Relaxed structures: Ge/Si0.0625Ge0.9375 on Si0.1875Ge0.8125(110)

Each layer is strained to the substrate's lattice, and an alloy is one quasirandom cell.

Bulk Si0.0625Ge0.9375, strained in its (110) plane (30 Ge and 2 Si atoms), relaxed in r2SCAN+rVV10:
32
Lattice="7.9323 0 0 0 11.218 0 0 0 7.9848" pbc="T T T"
Ge 0.001 0.026 1.026
Ge 3.966 0.002 0.999
Ge 1.979 4.198 1.003
Ge 5.954 4.199 1.003
Ge 0.005 5.618 0.998
Ge 3.961 5.611 1.002
Ge 1.978 9.819 1.002
Ge 5.955 9.82 1.002
Si 0.004 1.394 2.999
Ge 3.962 1.394 2.998
Ge 1.956 2.784 2.995
Ge 5.976 2.778 2.998
Ge 0.005 7.015 2.998
Ge 3.961 7.015 2.998
Ge 1.983 8.439 3.022
Ge 5.949 8.415 2.995
Ge 0.027 0.002 4.963
Ge 1.979 4.198 4.986
Ge 5.953 4.197 4.986
Ge 0 5.611 4.99
Ge 3.966 5.605 4.987
Si 1.979 9.821 4.986
Ge 5.954 9.819 4.987
Ge 3.939 11.198 4.99
Ge 0.004 1.393 6.983
Ge 3.962 1.393 6.982
Ge 1.982 2.807 6.987
Ge 5.95 2.801 6.983
Ge 0.005 7.015 6.983
Ge 3.961 7.016 6.983
Ge 1.978 8.446 6.959
Ge 5.954 8.421 6.986

A superlattice of the two layers (124 Ge and 4 Si atoms), relaxed in r2SCAN:
128
Lattice="7.9323 0 0 0 11.218 0 0 0 32.0061" pbc="T T T"
Ge 0 0.002 1
Ge 3.966 0.004 1.006
Ge 1.984 4.205 1.005
Ge 5.949 4.205 0.997
Ge 0.002 5.617 1.001
Ge 3.964 5.62 0.997
Ge 1.984 9.811 0.994
Ge 5.949 9.811 1.004
Ge -0.001 1.401 3.003
Ge 3.967 1.4 3.007
Ge 1.983 2.81 3.007
Ge 5.949 2.813 3.005
Ge -0.001 7.007 3.007
Ge 3.967 7.008 3.006
Ge 1.983 8.417 3
Ge 5.949 8.418 3.007
Ge 0 0.006 5.008
Ge 3.967 0.006 5.01
Ge 1.983 4.204 5.011
Ge 5.949 4.204 5.011
Ge 0 5.614 5.011
Ge 3.966 5.614 5.01
Ge 1.983 9.813 5.006
Ge 5.949 9.813 5.01
Ge 0 1.399 7.015
Ge 3.966 1.399 7.015
Ge 1.983 2.809 7.015
Ge 5.949 2.809 7.015
Ge 0 7.008 7.015
Ge 3.966 7.008 7.015
Ge 1.983 8.42 7.013
Ge 5.949 8.419 7.015
Ge 0 0.006 9.021
Ge 3.966 0.005 9.019
Ge 1.983 4.203 9.02
Ge 5.949 4.203 9.019
Ge 0 5.614 9.019
Ge 3.966 5.614 9.02
Ge 1.983 9.813 9.02
Ge 5.949 9.813 9.02
Ge 0 1.399 11.029
Ge 3.966 1.399 11.024
Ge 1.983 2.81 11.025
Ge 5.949 2.81 11.025
Ge 0 7.009 11.024
Ge 3.966 7.009 11.025
Ge 1.983 8.42 11.026
Ge 5.949 8.419 11.024
Ge 0 0.004 13.037
Ge 3.967 0.005 13.029
Ge 1.984 4.205 13.028
Ge 5.949 4.205 13.029
Ge 0 5.615 13.028
Ge 3.966 5.618 13.031
Ge 1.984 9.811 13.035
Ge 5.949 9.811 13.03
Ge -0.001 1.4 15.042
Ge 3.967 1.4 15.032
Ge 1.983 2.809 15.03
Ge 5.95 2.812 15.034
Ge -0.001 7.007 15.034
Ge 3.967 7.006 15.042
Ge 1.981 8.42 15.044
Ge 5.951 8.421 15.037
Ge 3.966 0.002 17.032
Ge 1.978 4.194 17.038
Ge 5.954 4.196 17.046
Ge 0.003 5.614 17.037
Ge 3.963 5.604 17.045
Ge 1.977 9.82 17.048
Ge 5.955 9.82 17.038
Ge 0.001 0.027 17.067
Si 0.005 1.39 19.04
Ge 3.961 1.391 19.035
Ge 1.954 2.781 19.031
Ge 5.977 2.772 19.038
Ge 0.006 7.016 19.036
Ge 3.96 7.015 19.037
Ge 5.949 8.415 19.031
Ge 1.983 8.441 19.067
Ge 0.029 0 21.002
Ge 1.979 4.196 21.021
Ge 5.954 4.195 21.022
Ge 0 5.61 21.026
Ge 3.966 5.603 21.023
Si 1.979 9.82 21.029
Ge 5.954 9.819 21.023
Ge 3.938 11.195 21.027
Ge 0.004 1.392 23.019
Ge 3.962 1.392 23.018
Ge 1.982 2.806 23.023
Ge 5.95 2.8 23.019
Ge 0.005 7.014 23.019
Ge 3.961 7.014 23.019
Ge 1.978 8.445 22.998
Ge 5.954 8.421 23.022
Ge 0.001 0.025 25.047
Ge 3.965 0.001 25.02
Ge 1.979 4.196 25.024
Ge 5.954 4.197 25.024
Ge 0.005 5.617 25.019
Ge 3.962 5.61 25.023
Ge 1.978 9.818 25.024
Ge 5.955 9.819 25.023
Si 0.004 1.393 27.017
Ge 3.962 1.393 27.02
Ge 1.954 2.782 27.016
Ge 5.978 2.776 27.019
Ge 0.005 7.014 27.02
Ge 3.961 7.013 27.019
Ge 1.984 8.438 27.043
Ge 5.949 8.414 27.016
Ge 0.029 0.003 28.978
Ge 1.978 4.195 29.009
Ge 5.954 4.194 29.008
Ge 0 5.61 29.013
Ge 3.966 5.601 29.006
Si 1.978 9.821 29.003
Ge 5.955 9.82 29.007
Ge 3.938 11.197 29.012
Ge 0.005 1.39 30.998
Ge 3.961 1.391 31.007
Ge 1.982 2.806 31.013
Ge 5.95 2.797 31.006
Ge 0.006 7.016 31.005
Ge 3.96 7.016 30.997
Ge 1.98 8.445 30.971
Ge 5.952 8.419 31.005
